Relaxed surfaces of ZnSe3Cs4 (Pnma)

Miller indices refer to the conventional cell with roughly a = 28.0 Å, b = 5.1 Å, c = 9.2 Å. A slab's termination, or an adsorbate's site, needn't be the most stable one. Unless it was free, the lattice is the bulk crystal's, which may come from another functional.

A (100) slab (16 Cs, 12 Se and 4 Zn atoms), relaxed in r2SCAN+rVV10:
32
Lattice="5.1089 0 0 0 9.1467 0 0 0 42.4232" pbc="T T F"
Cs 3.832 3.155 8.088
Cs 3.832 7.743 8.917
Se 1.277 1.086 9.617
Se 1.277 5.245 9.569
Zn 1.277 3.18 10.782
Cs 3.832 0.814 12.403
Cs 3.832 5.56 12.365
Se 1.277 3.204 13.155
Se 3.832 7.682 15.233
Cs 1.277 0.978 15.948
Cs 1.277 5.331 16.088
Zn 3.832 7.816 17.591
Se 3.832 0.84 18.626
Se 3.832 5.811 18.923
Cs 1.277 3.322 19.646
Cs 1.277 7.962 20.193
Cs 3.832 1.184 22.231
Cs 3.832 5.825 22.777
Se 1.277 3.336 23.5
Se 1.277 8.307 23.797
Zn 1.277 1.331 24.832
Cs 3.832 3.816 26.335
Cs 3.832 8.169 26.475
Se 1.277 1.465 27.19
Se 3.832 5.942 29.268
Cs 1.277 8.333 30.02
Cs 1.277 3.587 30.058
Zn 3.832 5.967 31.642
Se 3.832 8.061 32.807
Se 3.832 3.902 32.854
Cs 1.277 1.403 33.506
Cs 1.277 5.992 34.335

A (100) slab (16 Cs, 12 Se and 4 Zn atoms), relaxed in r2SCAN+rVV10:
32
Lattice="5.1089 0 0 0 9.1467 0 0 0 42.3857" pbc="T T F"
Se 3.832 7.551 8.251
Cs 1.277 0.782 8.69
Cs 1.277 5.353 9.15
Zn 3.832 7.824 10.574
Se 3.832 0.909 11.489
Se 3.832 5.857 11.984
Cs 1.277 3.34 12.642
Cs 1.277 8.057 13.136
Cs 3.832 1.218 15.172
Cs 3.832 5.848 15.765
Se 1.277 3.352 16.482
Se 1.277 8.333 16.73
Zn 1.277 1.339 17.794
Cs 3.832 3.81 19.317
Cs 3.832 8.167 19.417
Se 1.277 1.444 20.154
Se 3.832 6.018 22.232
Cs 1.277 3.594 22.969
Cs 1.277 8.383 23.068
Zn 3.832 5.912 24.592
Se 3.832 3.76 25.655
Se 3.832 7.926 25.903
Cs 1.277 1.275 26.621
Cs 1.277 5.792 27.214
Cs 3.832 3.483 29.25
Cs 3.832 7.914 29.744
Se 1.277 1.283 30.402
Se 1.277 5.482 30.896
Zn 1.277 3.25 31.812
Cs 3.832 0.78 33.236
Cs 3.832 5.356 33.696
Se 1.277 2.977 34.135

A (101) slab (32 Cs, 24 Se and 8 Zn atoms), relaxed in r2SCAN+rVV10 with the first 42 atoms held:
64
Lattice="5.1089 0 0 0 29.5441 0 0 0 35.4891" pbc="T T F"
Cs 3.832 19.093 12.583
Cs 1.277 10.966 12.716
Se 3.832 26.565 12.907
Zn 1.277 16.584 13.262
Se 1.277 2.957 13.389
Se 3.832 8.37 13.403
Zn 3.832 24.287 13.529
Se 1.277 14.306 13.885
Cs 3.832 0.361 14.075
Cs 1.277 21.778 14.209
Cs 3.832 5.057 14.843
Se 1.277 18.252 14.995
Cs 1.277 26.504 15.416
Zn 1.277 2.629 15.771
Se 3.832 23.664 15.854
Cs 3.832 15.75 15.968
Cs 1.277 8.181 16.074
Se 1.277 0.421 16.61
Cs 1.277 12.21 16.887
Cs 3.832 19.977 17.043
Se 1.277 4.502 17.284
Se 3.832 9.657 18.205
Cs 1.277 23.726 18.446
Cs 3.832 1.949 18.602
Se 3.832 13.738 18.88
Cs 3.832 5.977 19.415
Cs 1.277 27.953 19.521
Se 1.277 20.039 19.635
Zn 3.832 11.53 19.718
Cs 3.832 17.199 20.073
Se 3.832 25.451 20.494
Cs 1.277 9.102 20.646
Cs 3.832 21.925 21.28
Cs 1.277 13.797 21.414
Se 3.832 29.397 21.604
Zn 1.277 19.416 21.96
Se 1.277 5.789 22.086
Se 3.832 11.201 22.1
Zn 3.832 27.119 22.227
Se 1.277 17.138 22.582
Cs 3.832 3.193 22.773
Cs 1.277 24.61 22.906
Cs 1.277 9.044 8.299
Se 3.832 6.718 9.645
Cs 1.277 20.691 10.003
Se 3.832 10.852 10.116
Cs 3.832 3.442 10.88
Cs 1.277 25.268 10.867
Zn 3.832 8.694 11.005
Se 1.277 17.339 10.999
Cs 3.832 14.475 11.138
Se 3.832 22.665 11.692
Cs 1.277 6.37 12.025
Cs 3.832 7.789 23.464
Se 1.277 21.038 23.797
Cs 1.277 29.228 24.351
Zn 1.277 5.465 24.484
Se 3.832 26.364 24.49
Cs 1.277 10.717 24.609
Cs 3.832 18.435 24.622
Se 1.277 3.307 25.373
Cs 3.832 23.012 25.486
Se 1.277 7.44 25.845
Cs 3.832 5.115 27.19

A (201) slab (32 Cs, 24 Se and 8 Zn atoms), relaxed in r2SCAN+rVV10 with the first 26 atoms held:
64
Lattice="5.1089 0 0 0 33.5237 0 0 0 31.445" pbc="T T F"
Se 1.277 0.762 12.521
Zn 3.832 12.297 12.641
Zn 1.277 20.495 12.76
Se 3.832 28.004 13.427
Cs 1.277 14.927 13.691
Cs 3.832 6.856 13.789
Cs 3.832 2.754 14.049
Se 1.277 18.456 13.952
Se 1.277 22.555 14.001
Cs 1.277 10.192 14.167
Se 3.832 12.598 15.027
Cs 3.832 24.752 15.531
Cs 3.832 20.391 15.59
Cs 1.277 28.737 15.914
Cs 1.277 33.098 15.855
Se 1.277 7.367 16.418
Cs 3.832 9.773 17.278
Cs 1.277 17.211 17.396
Se 3.832 30.933 17.444
Se 3.832 1.509 17.493
Cs 1.277 13.109 17.656
Cs 3.832 5.038 17.754
Se 1.277 25.485 18.018
Zn 3.832 32.994 18.685
Zn 1.277 7.668 18.804
Se 3.832 19.203 18.924
Cs 1.277 28.253 8.187
Cs 1.277 23.64 8.594
Se 1.277 2.502 8.815
Cs 3.832 4.674 9.304
Se 3.832 25.917 9.713
Cs 3.832 0.107 9.818
Cs 1.277 12.324 9.779
Se 3.832 29.996 9.813
Cs 1.277 7.999 10.38
Se 1.277 20.6 10.384
Zn 3.832 27.998 11.028
Zn 1.277 2.694 11.155
Se 3.832 14.157 11.219
Cs 3.832 18.012 11.262
Se 3.832 10.068 11.607
Cs 3.832 22.713 11.558
Se 1.277 4.972 12.108
Cs 1.277 30.719 12.246
Cs 1.277 25.766 12.351
Cs 3.832 27.723 19.094
Cs 3.832 22.769 19.199
Se 3.832 14.993 19.337
Se 1.277 9.897 19.838
Cs 1.277 30.776 19.887
Cs 1.277 1.953 20.183
Se 1.277 5.808 20.226
Zn 3.832 17.27 20.29
Zn 1.277 25.491 20.417
Cs 3.832 11.966 21.065
Se 3.832 32.888 21.061
Cs 1.277 19.857 21.627
Se 1.277 23.492 21.632
Cs 3.832 7.641 21.666
Se 1.277 27.572 21.732
Cs 1.277 15.291 22.141
Se 3.832 17.463 22.63
Cs 3.832 29.849 22.851
Cs 3.832 25.236 23.258

A (001) slab (32 Cs, 24 Se and 8 Zn atoms), relaxed in r2SCAN+rVV10 with the first 48 atoms held:
64
Lattice="5.1089 0 0 0 28.0925 0 0 0 37.7" pbc="T T F"
Se 3.832 2.571 12.835
Cs 3.832 8.902 12.763
Cs 1.277 5.252 12.985
Se 1.277 11.738 13.226
Cs 1.277 15.611 13.237
Cs 3.832 27.068 13.179
Zn 1.277 24.472 13.309
Se 1.277 22.113 13.423
Se 1.277 8.067 15.131
Zn 1.277 10.425 15.244
Cs 1.277 1.565 15.316
Se 1.277 25.784 15.327
Cs 3.832 13.022 15.375
Cs 1.277 19.298 15.568
Se 3.832 16.617 15.719
Cs 3.832 22.948 15.79
Cs 1.277 5.144 17.337
Se 1.277 11.475 17.408
Cs 3.832 8.794 17.559
Se 3.832 2.308 17.8
Cs 1.277 15.071 17.752
Cs 3.832 26.527 17.811
Zn 3.832 17.667 17.882
Se 3.832 20.026 17.996
Se 3.832 5.98 19.704
Zn 3.832 3.621 19.817
Cs 1.277 1.025 19.948
Cs 3.832 12.481 19.889
Se 3.832 16.355 19.9
Cs 3.832 22.841 20.141
Se 1.277 25.522 20.292
Cs 1.277 19.19 20.363
Cs 3.832 8.902 21.91
Se 3.832 2.571 21.981
Cs 1.277 5.252 22.132
Cs 3.832 27.068 22.325
Se 1.277 11.738 22.373
Cs 1.277 15.611 22.384
Zn 1.277 24.472 22.456
Se 1.277 22.113 22.569
Se 1.277 8.067 24.277
Zn 1.277 10.425 24.391
Cs 1.277 1.565 24.463
Cs 3.832 13.022 24.521
Se 1.277 25.784 24.474
Cs 1.277 19.298 24.715
Se 3.832 16.617 24.865
Cs 3.832 22.948 24.937
Cs 1.277 4.788 8.186
Se 3.832 2.127 8.748
Cs 3.832 26.766 8.855
Se 3.832 5.912 10.463
Zn 3.832 3.596 10.644
Cs 1.277 1.078 10.909
Cs 3.832 22.735 11.081
Se 1.277 25.45 11.071
Cs 3.832 8.689 26.619
Se 1.277 11.403 26.629
Cs 1.277 15.125 26.791
Zn 3.832 17.642 27.056
Se 3.832 19.959 27.237
Cs 3.832 12.72 28.844
Se 3.832 16.173 28.952
Cs 1.277 18.835 29.514
